Relaxed structures: Fd-3m MgAl2O4(110) on Fm-3m SrF2(110)

1 cell of MgAl2O4(110) on 2 of SrF2(110), with [1-10] along [001]; the film is strained by +1.3% and +1.3% in the plane and −0.6% along its normal. The learned potential PET-MAD placed the film on the substrate, for up to three pairs of terminations. DFT then relaxed up to 6 Å on each side of the interface, with the rest of the substrate held and the rest of the film rigid, and the same atoms of each slab alone.

The strained slab of Fd-3m MgAl2O4(110) alone (28 Al, 14 Mg and 56 O atoms), relaxed in r2SCAN+rVV10:
98
Lattice="0 5.7739 0 -8.1655 0 0 0 0 33.6" pbc="T T F"
O -4.43 5.683 6.819
O -7.791 4.908 7.019
Al -5.984 5.003 7.146
Mg -2.951 4.955 7.993
Mg -4.877 1.729 8.067
O -6.003 3.487 8.121
O -1.755 3.388 8.226
O -1.704 0.611 8.307
Al -8.137 3.558 8.296
Al -8.127 0.395 8.422
O -6.263 0.444 8.466
O -8.102 2.023 9.326
Al -1.94 2.007 9.47
O -7.857 4.777 9.625
O -3.826 1.946 9.702
Al -5.939 4.833 9.744
O -4.052 4.849 9.737
Al -3.889 0.508 11.026
O -1.997 0.685 11.034
Mg -6.978 1.945 10.985
O -2.015 3.217 11.017
Al -3.902 3.385 11.012
O -5.826 3.526 11.044
O -5.834 0.351 11.088
Mg -0.96 4.829 11.095
O -3.799 1.942 12.296
O -4.029 4.831 12.296
Al -1.873 1.942 12.444
Al -5.955 4.829 12.443
O -8.111 1.943 12.59
O -7.881 4.829 12.59
O -6.075 0.342 13.859
Al -7.998 0.499 13.86
O -1.754 0.655 13.858
Mg -4.952 1.944 13.86
O -1.75 3.227 13.859
Al -7.997 3.386 13.859
O -6.077 3.545 13.86
Mg -2.875 4.827 13.86
O -8.112 1.944 15.129
O -7.881 4.829 15.129
Al -1.872 1.942 15.276
Al -5.955 4.829 15.277
O -3.798 1.942 15.423
O -4.029 4.83 15.423
O -5.833 0.34 16.692
Al -3.914 0.499 16.692
O -1.994 0.658 16.693
Mg -6.958 1.94 16.692
O -1.992 3.229 16.692
Al -3.915 3.386 16.693
O -5.837 3.542 16.691
Mg -0.87 4.831 16.693
O -3.799 1.942 17.962
O -4.029 4.831 17.962
Al -1.873 1.942 18.109
Al -5.955 4.829 18.109
O -8.111 1.943 18.256
O -7.881 4.829 18.256
O -6.075 0.342 19.525
Al -7.998 0.499 19.526
O -1.754 0.655 19.524
Mg -4.952 1.944 19.526
O -1.75 3.227 19.525
Al -7.997 3.386 19.525
O -6.077 3.545 19.526
Mg -2.875 4.827 19.525
O -8.112 1.944 20.795
O -7.881 4.829 20.794
Al -1.872 1.942 20.942
Al -5.955 4.829 20.942
O -3.798 1.942 21.089
O -4.029 4.83 21.089
O -5.825 0.357 22.325
O -2 0.677 22.348
O -2.001 3.21 22.348
O -5.825 3.526 22.328
Mg -0.954 4.83 22.304
Al -3.885 0.498 22.36
Mg -6.982 1.942 22.376
Al -3.885 3.388 22.36
O -3.807 1.943 23.656
Al -5.929 4.829 23.655
O -4.048 4.831 23.655
O -7.836 4.826 23.755
Al -1.923 1.946 23.907
O -8.081 1.948 24.046
Al -8.113 0.363 25.02
Al -8.112 3.526 25.028
O -6.169 0.417 25.093
O -1.712 0.558 25.1
Mg -4.997 1.936 25.135
O -1.715 3.333 25.105
O -6.155 3.471 25.114
Mg -2.931 4.836 25.442
Al -5.99 4.84 26.3
O -7.807 4.833 26.369
O -4.373 4.878 26.77
